Relaxed point defects in LiAl5Te2Sb4 (C2)

Each is one defect in a periodic cell, named by the atoms that it adds and removes. Nearby atoms may have rearranged, and its site needn't be the most stable one. Unless it was free, the lattice is the bulk crystal's, which may come from another functional.

One Te vacancy (Al20Li4Sb16Te7, charge +2), relaxed in r2SCAN+rVV10:
47
Lattice="-9.216 -3.0726 0.0032 0 -12.2906 0 -0.0324 -6.1453 12.3729" pbc="T T T"
Li -6.053 -6.163 0.007
Sb -1.594 -1.52 1.369
Sb -1.7 -7.691 1.47
Te -7.803 -7.601 1.511
Te -7.682 -13.761 1.581
Te -4.667 -4.562 1.609
Al -0.09 -9.081 3.027
Al -3.038 -6.031 3.05
Al -6.151 -15.359 3.143
Al -0.104 -2.909 3.097
Al -2.684 -12.553 3.352
Al -6.538 -8.808 3.451
Sb -4.644 -13.744 4.628
Sb -4.575 -7.557 4.622
Sb -1.551 -4.524 4.638
Sb -7.701 -16.844 4.66
Sb -7.72 -10.763 4.664
Sb -1.521 -10.626 4.659
Al -9.208 -15.279 6.213
Al -3.094 -15.307 6.193
Al -6.103 -12.197 6.233
Al -3.134 -9.171 6.196
Al -6.143 -6.055 6.212
Al -0.034 -6.06 6.199
Sb -1.531 -13.784 7.711
Sb -7.685 -13.714 7.713
Sb -1.553 -7.654 7.691
Sb -7.688 -7.596 7.71
Sb -4.63 -16.8 7.754
Sb -4.619 -10.66 7.781
Al -3.074 -12.273 9.221
Al -3.078 -6.115 9.188
Al -9.124 -18.284 9.284
Al -6.209 -15.266 9.269
Al -9.156 -12.14 9.282
Al -6.207 -9.129 9.29
Te -4.598 -13.781 10.738
Te -4.563 -7.625 10.733
Te -1.491 -16.876 10.758
Te -1.521 -10.714 10.772
Sb -7.599 -16.816 10.911
Sb -7.598 -10.719 10.886
Li -3.159 -15.407 12.223
Li -6.118 -18.5 12.313
Al -0.114 -12.388 12.342
Li -3.212 -9.284 12.298
Al -9.181 -9.226 12.344

One Te vacancy (Al20Li4Sb16Te7, charge -2), relaxed in r2SCAN+rVV10:
47
Lattice="-9.216 -3.0726 0.0032 0 -12.2906 0 -0.0324 -6.1453 12.3729" pbc="T T T"
Li -3.082 -9.373 0.029
Li -3.002 -3.069 0.031
Al -9.165 -9.353 0.06
Li -5.871 -6.119 0.06
Li -6.431 -12.701 0.161
Al -8.587 -15.289 0.373
Sb -1.443 -1.288 1.453
Te -4.855 -10.847 1.587
Sb -1.378 -7.899 1.571
Te -7.708 -7.624 1.567
Te -4.445 -4.574 1.676
Al -7.301 -14.416 2.82
Al -2.916 -6.179 2.975
Al -3.102 -12.228 3.088
Al -0.117 -2.901 3.098
Al -6.194 -9.209 3.18
Al -8.989 -12.416 3.277
Sb -4.861 -13.807 4.363
Sb -7.7 -16.656 4.451
Sb -4.602 -7.576 4.568
Sb -1.567 -4.547 4.624
Sb -1.655 -10.654 4.691
Sb -7.726 -10.626 4.799
Al -3.254 -15.283 6.003
Al -6.14 -5.944 6.034
Al -0.085 -12.246 6.141
Al -6.092 -12.225 6.161
Al -3.154 -9.11 6.217
Al -0.031 -5.971 6.273
Sb -1.643 -13.82 7.63
Sb -4.601 -16.83 7.714
Sb -7.699 -13.772 7.675
Sb -7.65 -7.465 7.688
Sb -4.625 -10.668 7.785
Sb -1.544 -7.628 7.756
Al -3.084 -12.288 9.233
Al -9.239 -18.29 9.272
Al -6.206 -15.338 9.256
Al -9.113 -12.169 9.297
Al -6.189 -9.097 9.274
Al -3.035 -6.082 9.293
Te -4.54 -13.886 10.742
Te -1.462 -10.776 10.808
Te -4.571 -7.625 10.797
Sb -7.614 -16.926 10.882
Te -1.352 -16.944 10.857
Sb -7.526 -10.729 10.877

One Te vacancy (Al20Li4Sb16Te7, charge -1, atomic moments summing to 0.3 μB), loosely relaxed in r2SCAN+rVV10:
47
Lattice="-9.216 -3.0726 0.0032 0 -12.2906 0 -0.0324 -6.1453 12.3729" pbc="T T T"
Al -9.173 -9.331 0.036
Li -3.11 -9.345 0
Li -5.912 -6.116 0.082
Al -8.832 -15.323 0.218
Li -6.365 -12.635 0.194
Sb -1.463 -7.819 1.533
Sb -1.489 -1.357 1.479
Te -4.802 -10.833 1.587
Te -7.703 -7.633 1.567
Te -4.618 -4.429 1.682
Al -7.008 -14.628 2.865
Al -3.02 -6.08 2.993
Al -3.096 -12.231 3.097
Al -0.09 -2.92 3.111
Al -9.014 -12.397 3.15
Al -6.177 -9.214 3.16
Sb -7.699 -16.708 4.532
Sb -4.802 -13.772 4.47
Sb -1.575 -10.685 4.65
Sb -4.605 -7.581 4.569
Sb -1.569 -4.541 4.624
Sb -7.701 -10.685 4.738
Al -3.213 -15.289 6.059
Al -6.126 -5.983 6.086
Al -6.093 -12.213 6.211
Al -0.061 -12.248 6.189
Al -3.098 -9.116 6.168
Al -0.028 -6.022 6.219
Sb -4.601 -16.823 7.737
Sb -7.692 -13.762 7.715
Sb -1.619 -13.821 7.668
Sb -1.536 -7.63 7.739
Sb -7.664 -7.517 7.673
Sb -4.585 -10.647 7.764
Al -3.078 -12.277 9.234
Al -9.2 -18.302 9.274
Al -6.2 -15.33 9.287
Al -9.126 -12.152 9.305
Al -6.174 -9.103 9.26
Al -3.05 -6.101 9.27
Te -1.391 -16.927 10.845
Te -4.552 -13.843 10.752
Te -1.473 -10.756 10.812
Te -4.587 -7.611 10.786
Sb -7.602 -16.932 10.905
Sb -7.523 -10.722 10.884
Li -3.087 -9.217 12.361

One Te vacancy (Al20Li4Sb16Te7, charge -3, atomic moments summing to 0.3 μB), relaxed in r2SCAN+rVV10:
47
Lattice="-9.216 -3.0726 0.0032 0 -12.2906 0 -0.0324 -6.1453 12.3729" pbc="T T T"
Li -3.092 -9.377 0.02
Al -9.185 -9.351 0.06
Li -5.88 -6.11 0.075
Li -2.936 -2.973 0.067
Li -6.508 -12.73 0.178
Al -8.51 -15.04 0.346
Sb -1.326 -1.18 1.457
Te -4.867 -10.874 1.586
Sb -1.386 -7.902 1.582
Te -7.708 -7.629 1.573
Te -4.365 -4.582 1.645
Al -7.223 -14.488 2.754
Al -2.893 -6.18 2.991
Al -3.081 -12.245 3.086
Al -0.093 -2.857 3.108
Al -8.959 -12.489 3.207
Al -6.194 -9.225 3.183
Sb -4.84 -13.825 4.37
Sb -7.647 -16.669 4.487
Sb -4.604 -7.584 4.577
Sb -1.545 -4.532 4.631
Sb -1.643 -10.658 4.678
Sb -7.743 -10.664 4.771
Al -3.248 -15.283 6.013
Al -0.074 -12.259 6.125
Al -6.09 -12.235 6.149
Al -6.173 -5.993 6.074
Al -3.148 -9.128 6.213
Al -0.032 -6 6.269
Sb -1.639 -13.821 7.635
Sb -4.641 -16.829 7.69
Sb -7.718 -13.757 7.668
Sb -7.66 -7.521 7.729
Sb -4.636 -10.672 7.784
Sb -1.573 -7.629 7.76
Al -6.236 -15.334 9.24
Al -3.096 -12.292 9.231
Al -0.047 -15.241 9.277
Al -9.12 -12.149 9.312
Al -6.207 -9.148 9.326
Al -3.093 -6.063 9.269
Te -4.569 -13.882 10.735
Te -1.412 -16.958 10.809
Te -1.485 -10.763 10.809
Te -4.6 -7.62 10.809
Sb -7.634 -16.921 10.873
Sb -7.572 -10.73 10.936

One Sb vacancy (Al20Li4Sb15Te8, charge +3), relaxed in r2SCAN+rVV10:
47
Lattice="-9.216 -3.0726 0.0032 0 -12.2906 0 -0.0324 -6.1453 12.3729" pbc="T T T"
Li -6.186 -12.429 0.059
Li -5.924 -6.07 0.119
Sb -1.665 -7.64 1.407
Te -7.68 -7.646 1.518
Te -7.874 -13.921 1.618
Te -4.754 -10.742 1.575
Te -4.467 -4.396 1.598
Al -0.138 -9.001 3.04
Al -3.055 -6.11 3.038
Al -6.145 -15.392 3.088
Al -6.187 -9.197 3.169
Al -3.475 -11.874 3.481
Al -8.936 -6.479 3.5
Sb -1.498 -10.655 4.621
Sb -4.632 -7.593 4.589
Sb -7.67 -16.834 4.687
Sb -4.716 -13.813 4.679
Sb -7.729 -10.722 4.659
Sb -1.645 -4.618 4.716
Al -3.115 -9.144 6.146
Al -3.102 -15.277 6.23
Al -6.209 -12.226 6.244
Al -0.042 -12.227 6.203
Al -9.225 -9.179 6.242
Al -6.103 -6.1 6.228
Sb -7.723 -13.785 7.735
Sb -1.574 -13.742 7.72
Sb -4.617 -10.673 7.707
Sb -1.568 -7.667 7.708
Sb -7.693 -7.596 7.73
Sb -4.635 -16.794 7.757
Al -9.137 -18.225 9.236
Al -9.2 -12.194 9.246
Al -3.125 -12.242 9.248
Al -6.147 -9.142 9.242
Al -3.122 -6.143 9.169
Al -6.212 -15.296 9.307
Te -1.571 -16.8 10.709
Te -4.623 -13.769 10.756
Sb -7.539 -10.82 10.826
Te -1.526 -10.688 10.814
Te -4.59 -7.609 10.762
Sb -7.607 -16.876 10.914
Al -8.848 -8.875 11.824
Li -3.223 -15.394 12.336
Al -0.057 -12.359 12.329
Li -3.021 -9.059 12.326

One Sb vacancy (Al20Li4Sb15Te8, charge -3), loosely relaxed in r2SCAN+rVV10:
47
Lattice="-9.216 -3.0726 0.0032 0 -12.2906 0 -0.0324 -6.1453 12.3729" pbc="T T T"
Li -6.192 -12.37 0.023
Al -0.011 -12.246 0.043
Li -3.143 -3.22 0.083
Li -5.902 -5.877 0.211
Sb -1.688 -7.585 1.434
Te -7.655 -7.593 1.538
Sb -1.558 -1.537 1.453
Te -7.825 -13.788 1.624
Te -4.685 -10.734 1.576
Te -4.621 -4.223 2.077
Al -0.22 -9.163 3.005
Al -3.323 -12.569 3.084
Al -6.174 -9.23 3.129
Al -2.985 -5.95 3.088
Al -9.104 -5.81 3.157
Al -4.845 -14.264 4.368
Sb -1.729 -10.836 4.542
Sb -7.404 -16.491 4.586
Sb -7.76 -10.8 4.599
Sb -4.615 -7.572 4.589
Sb -1.363 -4.491 4.647
Al -6.166 -12.571 5.885
Al -3.21 -15.368 5.99
Al -0.071 -12.276 6.106
Al -3.174 -9.25 6.113
Al -6.198 -6.014 6.131
Al -9.198 -9.207 6.182
Sb -1.636 -13.874 7.598
Sb -4.757 -10.829 7.576
Sb -4.619 -16.864 7.748
Sb -7.805 -13.746 7.673
Sb -1.602 -7.7 7.671
Sb -7.682 -7.616 7.697
Al -3.151 -12.32 9.1
Al -9.232 -18.322 9.217
Al -6.27 -15.299 9.199
Al -6.219 -9.244 9.218
Al -3.15 -6.198 9.219
Al -9.2 -12.17 9.292
Te -1.592 -16.884 10.744
Te -4.707 -13.723 10.703
Te -1.591 -10.771 10.739
Sb -7.673 -16.872 10.831
Te -4.606 -7.765 10.759
Sb -7.674 -10.694 10.909
Li -3.247 -15.346 12.284
Al -9.246 -15.395 12.369

One Sb vacancy (Al20Li4Sb15Te8, charge -1), relaxed in r2SCAN+rVV10:
47
Lattice="-9.216 -3.0726 0.0032 0 -12.2906 0 -0.0324 -6.1453 12.3729" pbc="T T T"
Al -9.083 -9.279 0.047
Li -6.099 -12.425 0.055
Li -5.9 -6.177 0.069
Li -2.723 -2.718 0.178
Al -0.087 -0.594 0.278
Te -7.561 -7.733 1.546
Sb -1.621 -7.615 1.456
Te -7.898 -13.924 1.568
Te -4.504 -4.312 1.59
Te -4.439 -11.001 1.672
Al -0.919 -1.864 2.886
Al -6.037 -9.312 3.016
Al -0.135 -9.096 3.098
Al -3.006 -5.981 3.061
Al -6.2 -15.292 3.161
Al -2.902 -12.457 3.367
Sb -1.492 -4.265 4.405
Sb -7.886 -16.827 4.484
Sb -4.638 -7.569 4.524
Sb -7.682 -10.695 4.597
Sb -4.746 -13.753 4.754
Sb -1.59 -10.621 4.75
Al -0.021 -5.935 6.003
Al -6.274 -6.092 6.052
Al -9.215 -15.263 6.208
Al -3.129 -15.338 6.152
Al -3.156 -9.049 6.201
Al -6.22 -12.169 6.268
Sb -1.513 -7.535 7.636
Sb -4.697 -16.868 7.664
Sb -1.549 -13.815 7.714
Sb -7.701 -7.619 7.692
Sb -7.715 -13.741 7.781
Sb -4.62 -10.643 7.775
Al -3.065 -12.266 9.242
Al -3.105 -6.101 9.194
Al -9.199 -18.395 9.321
Al -6.203 -15.336 9.277
Al -9.184 -12.131 9.289
Al -6.211 -9.157 9.322
Te -4.521 -13.871 10.728
Te -4.506 -7.684 10.761
Te -1.467 -17.071 10.874
Sb -7.614 -16.937 10.873
Sb -7.571 -10.794 10.914
Te -1.495 -10.704 10.859
Li -3.111 -15.501 12.365

One Sb vacancy (Al20Li4Sb15Te8, charge +2, atomic moments summing to 0.3 μB), relaxed in r2SCAN+rVV10:
47
Lattice="-9.216 -3.0726 0.0032 0 -12.2906 0 -0.0324 -6.1453 12.3729" pbc="T T T"
Li -6.142 -12.419 0.015
Li -5.935 -6.11 0.133
Li -2.824 -2.816 0.169
Sb -1.661 -7.615 1.436
Te -7.704 -7.632 1.542
Te -7.829 -13.879 1.613
Te -4.721 -10.765 1.583
Te -4.481 -4.397 1.601
Al -6.161 -15.411 3.132
Al -6.201 -9.191 3.148
Al -0.142 -9.012 3.055
Al -3.047 -6.071 3.083
Al -0.086 -3.048 3.096
Al -3.393 -11.974 3.419
Sb -7.728 -16.902 4.63
Sb -1.505 -10.669 4.635
Sb -4.637 -7.603 4.581
Sb -4.706 -13.827 4.696
Sb -7.716 -10.726 4.656
Sb -1.572 -4.563 4.678
Al -3.121 -9.147 6.145
Al -9.223 -15.323 6.183
Al -3.092 -15.323 6.223
Al -6.198 -12.228 6.244
Al -9.215 -9.151 6.206
Al -6.147 -6.111 6.189
Sb -4.657 -16.825 7.744
Sb -7.723 -13.786 7.738
Sb -1.569 -13.753 7.717
Sb -4.617 -10.674 7.724
Sb -1.554 -7.656 7.685
Sb -7.684 -7.61 7.745
Al -9.141 -18.245 9.245
Al -3.133 -6.166 9.17
Al -6.213 -15.309 9.304
Al -9.217 -12.202 9.253
Al -3.109 -12.245 9.257
Al -6.148 -9.151 9.279
Te -1.568 -16.835 10.729
Te -4.611 -13.784 10.754
Sb -7.552 -10.838 10.847
Te -1.545 -10.682 10.85
Te -4.523 -7.676 10.799
Sb -7.62 -16.877 10.915
Al -8.886 -8.934 11.913
Li -3.204 -15.391 12.358
Al -0.032 -12.336 12.359

One Sb vacancy (Al20Li4Sb15Te8, charge -2, atomic moments summing to 0.3 μB), relaxed in r2SCAN+rVV10:
47
Lattice="-9.216 -3.0726 0.0032 0 -12.2906 0 -0.0324 -6.1453 12.3729" pbc="T T T"
Li -6.154 -12.462 0.082
Al -9.072 -9.284 0.052
Li -5.911 -6.127 0.076
Li -2.667 -2.64 0.213
Al -0.312 -0.661 0.262
Te -7.519 -7.757 1.54
Sb -1.607 -7.618 1.468
Te -7.975 -14.018 1.579
Te -4.467 -4.293 1.607
Te -4.462 -11.005 1.663
Al -0.858 -1.971 2.779
Al -6.024 -9.328 3.028
Al -0.119 -9.122 3.094
Al -2.981 -5.98 3.087
Al -6.216 -15.319 3.18
Al -2.836 -12.506 3.279
Sb -7.877 -16.875 4.509
Sb -4.624 -7.574 4.536
Sb -1.458 -4.299 4.458
Sb -7.679 -10.709 4.611
Sb -4.719 -13.746 4.718
Sb -1.601 -10.633 4.725
Al -0.023 -5.967 6.05
Al -3.12 -15.334 6.141
Al -6.252 -6.08 6.069
Al -9.198 -15.249 6.177
Al -3.143 -9.067 6.204
Al -6.19 -12.181 6.262
Sb -4.688 -16.849 7.67
Sb -1.558 -13.76 7.675
Sb -7.691 -7.61 7.697
Sb -1.521 -7.56 7.672
Sb -7.714 -13.731 7.778
Sb -4.632 -10.627 7.791
Al -3.06 -12.242 9.244
Al -3.102 -6.069 9.199
Al -9.225 -18.349 9.262
Al -6.204 -15.325 9.283
Al -9.164 -12.117 9.318
Al -6.231 -9.143 9.353
Te -4.538 -13.832 10.733
Te -1.474 -16.973 10.784
Te -4.501 -7.668 10.77
Sb -7.622 -16.941 10.856
Te -1.484 -10.694 10.876
Sb -7.617 -10.742 10.963
Li -3.119 -15.489 12.355

One Sb vacancy (Al20Li4Sb15Te8, charge -4, atomic moments summing to 0.3 μB), relaxed in r2SCAN+rVV10:
47
Lattice="-9.216 -3.0726 0.0032 0 -12.2906 0 -0.0324 -6.1453 12.3729" pbc="T T T"
Li -6.155 -12.304 0.043
Al -9.214 -9.27 0.023
Al 0 -12.259 0.094
Li -5.965 -6.016 0.107
Li -3.139 -3.181 0.077
Sb -1.641 -7.654 1.46
Sb -1.582 -1.522 1.489
Te -7.752 -13.779 1.58
Te -4.659 -10.714 1.61
Te -7.705 -7.614 1.561
Te -4.658 -4.457 1.81
Al -0.124 -9.174 3.019
Al -3.063 -6.028 3.009
Al -6.176 -9.226 3.134
Al -3.269 -12.512 3.179
Al -9.206 -5.887 3.217
Al -4.846 -14.071 4.434
Sb -7.463 -16.587 4.48
Sb -7.724 -10.776 4.627
Sb -1.645 -10.791 4.557
Sb -4.636 -7.599 4.601
Sb -1.512 -4.564 4.623
Al -3.253 -15.297 5.969
Al -6.063 -12.459 5.958
Al -9.231 -15.383 6.085
Al -3.145 -9.239 6.118
Al -6.255 -6.025 6.092
Al -0.015 -6.116 6.153
Sb -1.627 -13.853 7.601
Sb -7.764 -13.73 7.64
Sb -4.655 -16.864 7.689
Sb -4.727 -10.746 7.663
Sb -1.598 -7.685 7.682
Sb -7.709 -7.613 7.703
Al -3.135 -12.305 9.126
Al -6.267 -15.303 9.174
Al -0.026 -15.237 9.233
Al -3.173 -6.165 9.196
Al -9.189 -12.186 9.28
Al -6.225 -9.192 9.265
Te -4.677 -13.776 10.69
Sb -7.66 -16.862 10.836
Te -1.599 -16.902 10.753
Te -1.577 -10.759 10.771
Te -4.61 -7.702 10.791
Sb -7.683 -10.7 10.911
Li -3.23 -15.362 12.318

One Li vacancy (Al20Li3Sb16Te8, charge -1), relaxed in r2SCAN+rVV10:
47
Lattice="-9.216 -3.0726 0.0032 0 -12.2906 0 -0.0324 -6.1453 12.3729" pbc="T T T"
Al -9.179 -15.363 0.044
Li -3.213 -9.297 0.03
Li -6.07 -6.149 0.023
Te -7.627 -13.7 1.479
Sb -1.63 -7.657 1.475
Sb -1.608 -1.474 1.469
Te -4.806 -10.857 1.568
Te -7.72 -7.655 1.578
Te -4.637 -4.542 1.631
Al -3.076 -12.188 3.048
Al -0.036 -9.105 3.045
Al -6.175 -15.285 3.12
Al -6.126 -9.236 3.132
Al -3.031 -6.072 3.086
Al -0.078 -2.928 3.079
Sb -7.692 -16.834 4.643
Sb -4.609 -13.728 4.626
Sb -1.543 -10.671 4.609
Sb -4.617 -7.6 4.606
Sb -1.543 -4.523 4.649
Sb -7.704 -10.707 4.672
Al -3.106 -15.297 6.184
Al -6.139 -12.222 6.215
Al -0.027 -12.209 6.177
Al -3.088 -9.152 6.158
Al -6.139 -6.075 6.188
Al -0.018 -6.064 6.204
Sb -7.701 -13.754 7.734
Sb -1.534 -13.789 7.723
Sb -7.695 -7.585 7.728
Sb -1.56 -7.638 7.724
Sb -4.626 -16.816 7.752
Sb -4.616 -10.648 7.755
Al -3.09 -12.267 9.221
Al -9.128 -18.27 9.34
Al -6.246 -15.34 9.322
Al -9.159 -12.146 9.297
Al -6.171 -9.098 9.315
Al -3.121 -6.145 9.258
Te -4.596 -13.794 10.74
Te -1.527 -16.857 10.798
Te -1.527 -10.714 10.797
Te -4.71 -7.501 10.813
Sb -7.623 -10.685 10.894
Sb -7.537 -16.947 11.01
Li -3.216 -9.165 12.293
Al -9.234 -15.446 12.36

One Al vacancy (Al19Li4Sb16Te8, charge -3), relaxed in r2SCAN+rVV10:
47
Lattice="-9.216 -3.0726 0.0032 0 -12.2906 0 -0.0324 -6.1453 12.3729" pbc="T T T"
Li -6.067 -12.304 0.012
Al -0.108 -12.34 0.101
Al -9.112 -9.288 0.083
Li -6.109 -6.165 0.091
Li -3.054 -2.992 0.121
Sb -1.617 -7.631 1.5
Te -7.71 -13.766 1.587
Te -4.642 -10.713 1.625
Te -7.712 -7.686 1.605
Te -4.646 -4.551 1.686
Sb -1.446 -1.539 1.702
Al -3.015 -12.263 3.034
Al -6.165 -9.169 3.099
Al -0.08 -9.087 3.104
Al -2.967 -6.01 3.183
Al -6.229 -15.401 3.27
Sb -7.904 -17.015 4.473
Sb -1.397 -4.371 4.508
Sb -4.626 -13.747 4.627
Sb -4.626 -7.57 4.617
Sb -7.692 -10.692 4.672
Sb -1.578 -10.675 4.656
Al -3.063 -15.373 6.098
Al -9.172 -15.336 6.096
Al -6.21 -5.972 6.096
Al -0.096 -6.009 6.118
Al -6.144 -12.233 6.203
Al -3.119 -9.122 6.176
Sb -4.639 -16.808 7.716
Sb -1.567 -13.765 7.652
Sb -7.727 -13.744 7.718
Sb -7.687 -7.59 7.661
Sb -1.545 -7.624 7.719
Sb -4.635 -10.656 7.76
Al -9.181 -18.301 9.207
Al -3.065 -12.254 9.217
Al -3.113 -6.103 9.206
Al -6.212 -15.296 9.261
Al -9.177 -12.149 9.319
Al -6.25 -9.135 9.285
Te -4.616 -13.751 10.731
Te -4.572 -7.669 10.746
Sb -7.643 -16.889 10.84
Te -1.535 -16.832 10.751
Te -1.508 -10.737 10.843
Sb -7.674 -10.667 10.935
Li -3.175 -15.358 12.345

One Al vacancy (Al19Li4Sb16Te8, charge -2, atomic moments summing to 0.4 μB), relaxed in r2SCAN+rVV10:
47
Lattice="-9.216 -3.0726 0.0032 0 -12.2906 0 -0.0324 -6.1453 12.3729" pbc="T T T"
Al -0.098 -12.31 0.053
Al -9.098 -9.291 0.082
Li -6.081 -6.15 0.095
Li -2.932 -2.976 0.151
Sb -1.621 -7.616 1.494
Te -7.73 -13.741 1.561
Te -4.604 -10.773 1.605
Te -7.673 -7.704 1.602
Te -4.596 -4.493 1.669
Sb -1.256 -1.522 1.885
Al -3.009 -12.248 3.112
Al -6.136 -9.21 3.078
Al -0.094 -9.068 3.104
Al -6.238 -15.359 3.192
Al -2.947 -5.989 3.176
Sb -7.979 -16.926 4.411
Sb -1.37 -4.38 4.547
Sb -4.645 -13.77 4.639
Sb -4.637 -7.559 4.577
Sb -7.68 -10.702 4.663
Sb -1.597 -10.628 4.686
Al -6.292 -6.031 6.042
Al -3.077 -15.394 6.105
Al -0.023 -12.234 6.123
Al -0.079 -6.044 6.132
Al -6.152 -12.238 6.205
Al -3.161 -9.095 6.189
Sb -4.702 -16.834 7.661
Sb -7.73 -13.752 7.713
Sb -1.595 -13.782 7.671
Sb -7.702 -7.612 7.683
Sb -1.554 -7.631 7.718
Sb -4.643 -10.663 7.762
Al -9.191 -18.309 9.221
Al -3.08 -12.255 9.229
Al -3.15 -6.111 9.17
Al -6.226 -15.311 9.251
Al -9.183 -12.16 9.308
Al -6.231 -9.143 9.301
Te -1.587 -16.839 10.749
Te -4.637 -13.759 10.72
Sb -7.643 -16.899 10.84
Te -1.489 -10.745 10.845
Te -4.53 -7.686 10.766
Sb -7.676 -10.678 10.933
Li -6.092 -18.464 12.354
Li -3.193 -15.338 12.351

One interstitial Te atom (Al20Li4Sb16Te9, charge -2), loosely relaxed in r2SCAN+rVV10:
49
Lattice="-9.216 -3.0726 0.0032 0 -12.2906 0 -0.0324 -6.1453 12.3729" pbc="T T T"
Li -6.125 -6.023 0.017
Li -3.159 -3.109 0.016
Li -6.09 -12.287 0.084
Sb -1.657 -1.4 1.428
Sb -1.502 -7.665 1.487
Te -7.712 -7.557 1.589
Te -4.598 -10.599 1.677
Te -4.642 -4.564 1.743
Te -7.245 -13.637 2.282
Al -0.127 -2.861 3.016
Al -3.062 -12.211 3.097
Al -2.966 -6.088 3.087
Al -9.189 -12.163 3.213
Al -6.178 -9.138 3.169
Al -5.959 -15.438 3.54
Sb -4.613 -7.565 4.607
Sb -1.525 -4.474 4.64
Sb -7.766 -16.931 4.694
Sb -1.539 -10.718 4.653
Sb -4.414 -13.746 4.841
Sb -7.727 -10.567 4.759
Al -6.125 -12.173 6.133
Al -3.155 -9.212 6.098
Al -0.037 -12.271 6.217
Al -6.24 -6.155 6.177
Al -0.09 -5.978 6.285
Al -2.93 -15.328 6.365
Sb -4.786 -16.777 7.618
Sb -7.754 -13.633 7.588
Sb -1.721 -7.648 7.636
Sb -4.662 -10.659 7.739
Sb -7.75 -7.56 7.829
Sb -1.407 -13.809 7.923
Al -3.624 -6.414 9.042
Al -6.06 -14.929 9.124
Al -3.02 -12.16 9.196
Al -0.093 -9.094 9.178
Al -6.41 -9.309 9.291
Al -8.811 -18.076 9.539
Te -2.272 -17.15 10.439
Te -4.51 -13.555 10.752
Te -1.505 -10.696 10.809
Te -4.846 -7.886 10.785
Sb -7.172 -16.403 10.874
Sb -7.886 -10.808 10.863
Te -8.661 -19.166 11.868
Al -0.512 -6.148 11.892
Li -3.094 -15.373 12.259
Al -9.103 -15.397 12.358

One interstitial Te atom (Al20Li4Sb16Te9, charge -1, atomic moments summing to 0.5 μB), relaxed in r2SCAN+rVV10:
49
Lattice="-9.216 -3.0726 0.0032 0 -12.2906 0 -0.0324 -6.1453 12.3729" pbc="T T T"
Li -5.946 -12.137 0.027
Al -9.154 -9.211 0.007
Li -6.128 -6.097 0.002
Sb -1.727 -1.485 1.439
Sb -1.559 -7.627 1.495
Te -7.729 -7.564 1.58
Te -4.518 -10.488 1.652
Te -4.672 -4.589 1.674
Te -7.06 -13.359 2.408
Al -0.152 -2.902 3.023
Al -3.071 -12.192 3.07
Al -3.023 -6.076 3.096
Al -6.18 -9.121 3.16
Al -0.045 -9.017 3.229
Al -5.984 -15.478 3.439
Sb -1.545 -10.725 4.646
Sb -4.649 -7.552 4.635
Sb -1.563 -4.483 4.645
Sb -7.795 -16.909 4.662
Sb -4.478 -13.726 4.777
Sb -7.728 -10.539 4.762
Al -6.146 -12.161 6.144
Al -3.159 -9.205 6.096
Al -0.046 -12.271 6.226
Al -6.264 -6.108 6.198
Al -2.97 -15.279 6.319
Al -0.081 -5.959 6.273
Sb -4.768 -16.754 7.624
Sb -7.74 -13.665 7.593
Sb -1.662 -7.663 7.608
Sb -4.645 -10.668 7.742
Sb -7.756 -7.565 7.838
Sb -1.415 -13.836 7.91
Al -3.463 -6.31 8.98
Al -6.137 -15.028 9.168
Al -3.043 -12.218 9.195
Al -0.061 -9.118 9.175
Al -6.345 -9.261 9.284
Al -9.044 -18.347 9.635
Te -2.007 -17.067 10.441
Te -4.552 -13.645 10.747
Te -4.764 -7.742 10.72
Sb -7.416 -16.522 10.835
Sb -7.804 -10.832 10.832
Te -1.546 -10.686 10.795
Al -0.43 -6.299 11.99
Te -8.539 -19.358 12.171
Li -3.049 -15.331 12.222
Li -3.262 -9.257 12.322

One interstitial Sb atom (Al20Li4Sb17Te8, charge +1), loosely relaxed in r2SCAN+rVV10:
49
Lattice="-9.216 -3.0726 0.0032 0 -12.2906 0 -0.0324 -6.1453 12.3729" pbc="T T T"
Li -6.125 -6.045 0.049
Al -0.226 -6.011 0.119
Sb -8.567 -12.706 0.847
Te -6.552 -14.57 1.064
Sb -1.583 -1.332 1.393
Sb -1.876 -7.513 1.514
Te -7.767 -7.592 1.582
Te -4.657 -10.611 1.65
Te -4.474 -4.67 1.694
Al -3.041 -12.169 3.042
Al -0.132 -2.837 3.026
Al -6.186 -9.138 3.165
Al -0.234 -8.741 3.206
Al -3.05 -6.062 3.328
Al -5.888 -15.461 3.368
Sb -7.736 -16.834 4.633
Sb -1.529 -10.641 4.574
Sb -4.535 -13.66 4.687
Sb -7.66 -10.652 4.733
Sb -4.699 -7.597 4.711
Sb -1.509 -4.432 4.693
Al -3.155 -9.226 6.13
Al -3.091 -15.237 6.223
Al -0.029 -12.188 6.156
Al -9.21 -9.075 6.204
Al -6.274 -6.074 6.208
Al -6.173 -12.287 6.261
Sb -1.548 -7.688 7.538
Sb -4.721 -16.782 7.653
Sb -1.565 -13.712 7.73
Sb -4.666 -10.697 7.747
Sb -7.736 -13.826 7.805
Sb -7.739 -7.578 7.799
Al -3.167 -6.182 8.915
Al -0.035 -9.082 9.219
Al -0.145 -15.311 9.264
Al -3.15 -12.258 9.254
Al -6.259 -9.196 9.27
Al -6.165 -15.345 9.37
Te -4.579 -7.605 10.533
Te -1.793 -16.953 10.563
Te -4.654 -13.765 10.817
Sb -7.756 -10.724 10.829
Te -1.65 -10.618 10.784
Sb -7.974 -16.858 10.998
Al -0.066 -18.283 12.208
Li -5.845 -18.335 12.282
Li -3.157 -15.417 12.298
Li -3.274 -9.075 12.372
